Relaxed structures: In0.625Al0.375P/Zn0.75Cd0.25Se on In0.25Ga0.75As(110)

Each layer is strained to the substrate's lattice, and an alloy is one quasirandom cell.

Bulk Zn0.75Cd0.25Se, strained in its (110) plane (4 Cd, 16 Se and 12 Zn atoms), relaxed in r2SCAN+rVV10:
32
Lattice="8.1459 0 0 0 11.52 0 0 0 8.158" pbc="T T T"
Zn 4.099 0.032 1.041
Zn 8.123 0.032 1.036
Se 2.024 4.342 1.024
Se 6.122 4.317 1.042
Zn 4.09 5.731 1.044
Zn 8.13 5.729 1.041
Se 6.109 10.135 1.021
Se 2.04 10.235 1.116
Se 4.079 1.534 2.946
Se 0.002 7.276 2.934
Se 4.07 7.3 2.948
Se 8.129 1.436 3.045
Zn 2.008 2.85 2.998
Zn 6.129 2.85 3.008
Zn 2.021 8.675 2.99
Zn 6.123 8.673 3.006
Se 1.932 10.087 4.982
Cd 4.103 0.033 5.093
Zn 8.119 0.027 5.08
Se 2.035 4.108 5.1
Se 6.11 4.089 5.103
Cd 4.084 5.741 5.065
Cd 8.134 5.74 5.061
Se 6.214 9.983 5.104
Se 8.143 1.409 7.152
Zn 2.011 2.848 7.206
Zn 6.134 2.846 7.213
Se 4.183 7.194 7.242
Se 8.042 7.171 7.247
Cd 2.028 8.675 7.18
Zn 6.128 8.672 7.196
Se 4.074 1.51 7.263

A superlattice of the two layers (12 Al, 8 Cd, 20 In, 32 P, 32 Se and 24 Zn atoms), relaxed in r2SCAN:
128
Lattice="8.1459 0 0 0 11.52 0 0 0 32.4254" pbc="T T T"
P 2.146 4.321 0.909
P 6.008 4.288 0.942
P 6.108 10.027 0.964
In 8.138 5.642 1.141
Al 4.092 5.665 1.074
P 2.04 10.102 1.097
In 8.126 11.513 1.096
In 4.097 11.508 1.193
P 4.077 7.011 3.045
P 8.145 1.519 3.098
In 2.081 2.974 3.077
In 6.075 2.977 3.116
In 2.083 8.592 3.114
In 6.069 8.597 3.064
P 0.001 7.153 3.17
P 4.082 1.408 3.28
P 2.038 4.568 5.084
P 6.113 4.577 5.105
Al 4.074 5.843 5.119
Al 0.004 5.858 5.132
In 0.005 11.466 5.104
P 2.154 10.06 5.203
P 6 10.057 5.169
Al 4.077 11.471 5.153
P 4.076 1.396 7.01
In 2.072 2.949 7.044
P 0.003 7.344 6.995
P 0.001 1.506 7.09
In 6.077 2.95 7.054
P 4.074 7.232 7.093
Al 2.069 8.611 7.082
Al 6.081 8.611 7.063
P 2.034 9.963 9.024
P 6.111 9.961 9.013
P 2.149 4.435 9.091
P 5.997 4.436 9.097
In 0 5.823 9.069
Al 4.073 5.819 9.062
In 4.073 11.476 9.099
In 8.145 11.484 9.09
P 8.145 1.479 11.133
P 4.072 7.037 11.102
P 4.072 1.359 11.235
In 2.072 2.956 11.163
In 6.072 2.956 11.165
P 8.145 7.146 11.233
In 2.07 8.592 11.155
In 6.074 8.594 11.155
P 2.034 4.547 13.176
P 6.107 4.548 13.175
Al 4.071 5.834 13.152
Al 8.143 5.843 13.188
P 2.139 10.093 13.211
P 6.003 10.091 13.22
Al 4.071 11.496 13.166
In 8.144 11.502 13.187
Al 2.052 8.587 15.037
P 4.071 1.364 15.067
In 2.05 2.88 15.084
In 6.09 2.88 15.08
P 4.069 7.264 15.064
P 8.143 7.309 15.059
Al 6.087 8.587 15.053
P 8.142 1.444 15.247
Zn 8.142 5.905 16.945
Zn 4.071 11.508 16.932
Zn 4.069 5.907 16.987
Se 2.034 10.045 17.017
Zn 8.14 11.507 17.046
Se 6.104 10.038 17.057
Se 2.029 4.452 17.232
Se 6.108 4.46 17.22
Se 4.07 1.459 18.905
Se 4.068 7.307 19.033
Se 8.142 7.267 19.003
Zn 2.013 8.653 19.04
Se 8.13 1.367 19.099
Zn 2.007 2.799 19.084
Zn 6.124 2.802 19.061
Zn 6.124 8.652 19.104
Se 1.933 10.089 21.009
Cd 4.103 0.039 21.117
Cd 4.085 5.702 21.115
Cd 8.128 5.689 21.098
Zn 8.119 0.021 21.164
Se 6.101 4.034 21.161
Se 2.038 4.064 21.176
Se 6.211 9.986 21.174
Se 8.144 1.392 23.232
Cd 2.032 8.654 23.203
Se 4.072 1.48 23.316
Zn 2.015 2.824 23.286
Zn 6.129 2.82 23.284
Se 8.045 7.144 23.28
Se 4.186 7.167 23.297
Zn 6.13 8.653 23.252
Zn 8.133 5.717 25.248
Se 6.109 10.108 25.241
Zn 4.099 0.009 25.258
Zn 8.123 0.006 25.261
Se 2.029 4.327 25.25
Se 6.123 4.3 25.263
Zn 4.094 5.723 25.273
Se 2.041 10.203 25.315
Se 0.003 7.26 27.143
Se 4.08 1.504 27.168
Zn 2.012 2.825 27.215
Zn 6.128 2.83 27.231
Se 4.073 7.279 27.192
Zn 2.025 8.659 27.2
Zn 6.125 8.657 27.235
Se 8.13 1.41 27.265
Se 1.933 10.037 29.213
Se 2.038 4.087 29.307
Se 6.104 4.07 29.318
Cd 4.081 5.716 29.311
Cd 8.134 5.705 29.257
Se 6.207 9.944 29.337
Cd 4.099 11.51 29.309
Zn 8.12 11.501 29.283
Se 0 1.456 31.3
Se 8.043 7.183 31.424
Se 4.072 1.509 31.459
Zn 2.029 2.912 31.475
Zn 6.118 2.908 31.488
Se 4.183 7.137 31.544
Cd 2.041 8.7 31.472
Zn 6.122 8.7 31.49
